Relaxed structures from a DFT study of the reaction H2O(g) → OH* + H* (dissociative adsorption; OH goes to the Al atom and H to the N atom) at two top atoms that surface each other across a trough (bare Al and bare N) on clean AlN(10-10)

They can include metastable forms and reference structures, such as a clean host or a free molecule. Learned potentials proposed many of the starting structures, and made any amorphous part.

A slab (Al48H18N48O), relaxed in r2SCAN+rVV10 with the first 48 atoms held:
115
Lattice="12.4152 0 0 0 9.9456 0 0 0 25" pbc="T T F"
H 0 4.48 6
H 3.104 4.48 6
H 6.208 4.48 6
H 9.311 4.48 6
H 0 9.453 6
H 3.104 9.453 6
H 6.208 9.453 6
H 9.311 9.453 6
H 0 2.213 6.542
H 3.104 2.213 6.542
H 6.208 2.213 6.542
H 9.311 2.213 6.542
H 0 7.186 6.542
H 3.104 7.186 6.542
H 6.208 7.186 6.542
H 9.311 7.186 6.542
Al 0 0 7.501
Al 3.104 0 7.501
Al 6.208 0 7.501
Al 9.311 0 7.501
N 0 1.898 7.501
N 3.104 1.898 7.501
N 6.208 1.898 7.501
N 9.311 1.898 7.501
Al 0 4.973 7.501
Al 3.104 4.973 7.501
Al 6.208 4.973 7.501
Al 9.311 4.973 7.501
N 0 6.871 7.501
N 3.104 6.871 7.501
N 6.208 6.871 7.501
N 9.311 6.871 7.501
Al 1.552 2.486 8.397
Al 4.656 2.486 8.397
Al 7.76 2.486 8.397
Al 10.863 2.486 8.397
N 1.552 4.385 8.397
N 4.656 4.385 8.397
N 7.76 4.385 8.397
N 10.863 4.385 8.397
Al 1.552 7.459 8.397
Al 4.656 7.459 8.397
Al 7.76 7.459 8.397
Al 10.863 7.459 8.397
N 1.552 9.357 8.397
N 4.656 9.357 8.397
N 7.76 9.357 8.397
N 10.863 9.357 8.397
N 1.552 1.871 10.179
N 4.656 1.875 10.178
N 7.759 1.871 10.179
N 10.863 1.874 10.18
Al 1.552 4.945 10.195
Al 4.656 4.942 10.193
Al 7.76 4.945 10.195
Al 10.863 4.94 10.198
N 4.656 6.847 10.168
N 1.557 6.854 10.179
N 7.754 6.854 10.179
N 10.863 6.851 10.183
Al 1.552 9.905 10.196
Al 4.656 9.914 10.186
Al 7.76 9.905 10.196
Al 10.863 9.908 10.2
Al 0 2.483 11.047
Al 3.101 2.488 11.038
Al 6.21 2.488 11.038
Al 9.311 2.483 11.047
N 0.001 4.368 11.087
N 3.103 4.366 11.082
N 6.208 4.366 11.082
N 9.311 4.368 11.087
Al 3.12 7.441 11.067
Al 6.191 7.441 11.068
Al 0.006 7.452 11.054
Al 9.306 7.452 11.054
N 0.003 9.339 11.093
N 3.118 9.337 11.09
N 6.194 9.337 11.09
N 9.308 9.339 11.093
N 0.003 1.85 12.883
N 3.108 1.844 12.881
N 6.203 1.844 12.881
N 9.309 1.85 12.883
Al 3.098 4.952 12.949
Al 6.213 4.952 12.949
N 0.006 6.83 12.892
N 3.116 6.844 12.866
N 6.195 6.844 12.866
N 9.306 6.83 12.892
Al 3.067 9.893 12.911
Al 6.245 9.893 12.911
Al 0.001 4.928 12.961
Al 9.311 4.928 12.961
Al 0.001 9.893 12.967
Al 9.31 9.893 12.967
Al 1.554 2.596 13.523
Al 4.655 2.626 13.484
Al 7.757 2.596 13.523
Al 10.863 2.591 13.526
Al 1.574 7.553 13.542
Al 7.738 7.553 13.541
Al 10.863 7.564 13.533
N 1.556 4.343 13.72
N 7.755 4.343 13.72
N 10.863 4.34 13.724
N 4.656 4.361 13.708
N 1.559 9.313 13.735
N 4.656 9.304 13.731
N 7.752 9.313 13.735
N 10.863 9.314 13.733
Al 4.655 7.393 13.816
H 4.656 9.545 14.724
O 4.656 7.06 15.504
H 4.658 6.134 15.756
